Relaxed structures from a DFT study of an interstitial O2 molecule in amorphous InGaZnO4 (cooled at 270 K/ps)

They can include metastable forms and reference structures, such as a clean host or a free molecule. Learned potentials proposed many of the starting structures, and made any amorphous part.

A periodic cell (Ga24In24O98Zn24, charge -2), relaxed in HSE06:
170
Lattice="13.0094 0 0 0 13.0094 0 0 0 13.0094" pbc="T T T"
O 7.256 2.543 0.007
Zn 0.56 6.577 0.007
O 6.872 10.21 0.009
Ga 3.777 0.805 0.069
O 8.851 7.865 0.12
In 0.64 12.128 0.07
Ga 8.24 11.433 0.308
O 3.341 6.049 0.526
O 3.357 2.561 0.556
O 11.815 3.626 0.588
Zn 3.869 8.217 0.579
In 5.393 5.668 0.738
O 12.795 10.117 0.721
O 11.713 12.64 1.035
O 8.431 0.068 1.127
O 7.444 5.446 1.125
Zn 10.604 7.426 1.15
O 5.581 7.642 1.417
In 7.356 8.79 1.442
O 4.226 12.875 1.579
In 10.915 10.754 1.701
O 0.888 7.024 1.92
Ga 10.903 4.223 1.986
O 8.733 10.429 1.992
O 1.361 12.237 1.959
In 7.319 3.486 2.063
O 10.127 5.863 2.122
Zn 0.385 8.906 2.094
O 3.659 9.318 2.136
O 5.087 4.15 2.206
Zn 2.656 6.167 2.4
In 3.138 2.969 2.544
O 9.486 3.088 2.515
O 11.238 8.742 2.466
In 2.98 11.198 2.485
O 1.175 1.98 2.559
In 12.805 0.32 2.8
Zn 7.928 0.359 2.949
O 6.665 1.843 3.039
Zn 8.605 6.164 3.172
O 1.984 4.53 3.303
Ga 4.854 8.414 3.32
In 5.141 0.474 3.37
O 12.146 4.438 3.449
O 6.606 8.962 3.394
O 1.282 9.9 3.527
Zn 0.245 6.194 3.582
O 4.185 6.673 3.603
O 11.406 11.626 3.612
Ga 0.459 3.174 3.729
O 6.627 12.173 3.739
Zn 7.581 10.563 3.779
O 7.43 4.865 3.887
Zn 5.481 5.134 3.88
O 11.866 1.784 4.011
Ga 10.08 2.213 4.039
Ga 10.833 8.307 4.24
O 3.725 12.039 4.223
O 9.297 0.596 4.27
O 3.693 1.841 4.265
O 9.031 7.78 4.278
O 11.779 6.787 4.678
O 1.58 7.181 4.835
Ga 2.168 8.893 4.822
O 0.604 12.835 4.821
Zn 2.402 0.412 4.93
O 4.024 9.145 4.933
Ga 10.14 12.11 4.913
In 12.961 10.89 5.061
O 8.862 10.823 5.242
Zn 11.01 5.095 5.254
O 1.097 2.638 5.398
O 9.939 3.393 5.438
Zn 3.181 6.105 5.363
O 11.782 9.306 5.423
O 4.643 4.533 5.487
Zn 8.208 4.329 5.632
Zn 12.439 1.067 5.875
In 3.313 3.045 6.026
Ga 8.328 7.362 5.962
In 4.135 11.089 6.045
O 1.616 10.103 6.149
O 6.548 6.958 6.223
O 9.316 5.873 6.338
O 11.207 12.517 6.345
Zn 12.686 7.495 6.386
O 2.233 4.85 6.606
O 6.141 10.37 6.59
O 3.091 12.836 6.685
Ga 7.987 10.449 6.815
O 12.108 5.14 6.875
O 7.074 3.726 6.989
O 4.076 6.824 7.086
In 5.275 8.492 7.145
In 0.529 3.73 7.165
In 5.679 5.23 7.231
O 8.334 8.672 7.285
Zn 10.122 2.842 7.398
O 12.044 2.201 7.467
O 4.935 2.156 7.555
O 11.193 7.775 7.636
O 8.975 1.371 7.745
O 3.699 9.889 7.71
O 2.201 2.354 7.787
O 1.152 7.772 7.764
Zn 10.043 12.799 7.923
Ga 1.71 9.524 7.958
In 7.075 2.038 8.172
In 10.648 5.898 8.204
O 8.724 11.373 8.201
Ga 2.622 0.567 8.264
In 2.452 6.224 8.275
O 13.007 10.464 8.399
O 9.634 4.171 8.746
Zn 11.739 9.076 8.783
O 4.352 1.865 8.855
O 4.279 4.723 8.861
O 6.556 0.285 9.137
O 1.385 4.519 9.087
O 6.999 5.788 9.108
In 7.858 7.83 9.148
O 0.917 0.386 9.228
Ga 3.058 3.359 9.173
Zn 12.19 1.597 9.3
O 5.778 8.215 9.293
Zn 3.875 10.674 9.521
Ga 12.903 11.862 9.536
O 3.43 12.571 9.569
O 11.247 12.828 9.6
O 2.207 9.696 9.787
Ga 8.255 4.55 9.887
O 12.085 5.949 9.91
O 9.513 6.899 9.909
In 7.59 11.652 9.887
Ga 5.038 0.193 10.118
O 7.075 3.063 10.08
O 3.195 6.755 10.209
In 5.217 6.153 10.261
O 5.557 11.186 10.412
Ga 0.185 4.629 10.491
O 8.005 9.549 10.455
O 12.214 3.071 10.561
O 11.252 8.888 10.708
O 2.584 2.764 10.83
Ga 2.591 8.326 10.93
Ga 11.051 6.999 10.951
Zn 1.533 1.159 11.064
In 6.02 9.263 11.319
O 12.762 11.329 11.301
Ga 6.074 2.852 11.616
O 8.745 4.922 11.593
Zn 9.51 9.274 11.64
O 8.203 12.58 11.648
O 5.082 1.211 11.692
O 6.434 7.012 11.812
In 10.976 12.601 11.826
O 5.062 4.44 11.866
O 4.058 8.949 11.876
Zn 12.753 9.385 11.917
O 12.816 0.957 12.025
O 10.127 1.498 12.068
O 1.054 4.976 12.059
O 1.223 8.172 12.087
Ga 11.721 2.469 12.266
In 2.926 4.204 12.334
O 2.423 12.92 12.258
Ga 8.038 6.246 12.527
Ga 8.423 1.178 12.667
O 11.642 6.951 12.657
O 9.991 10.875 12.66
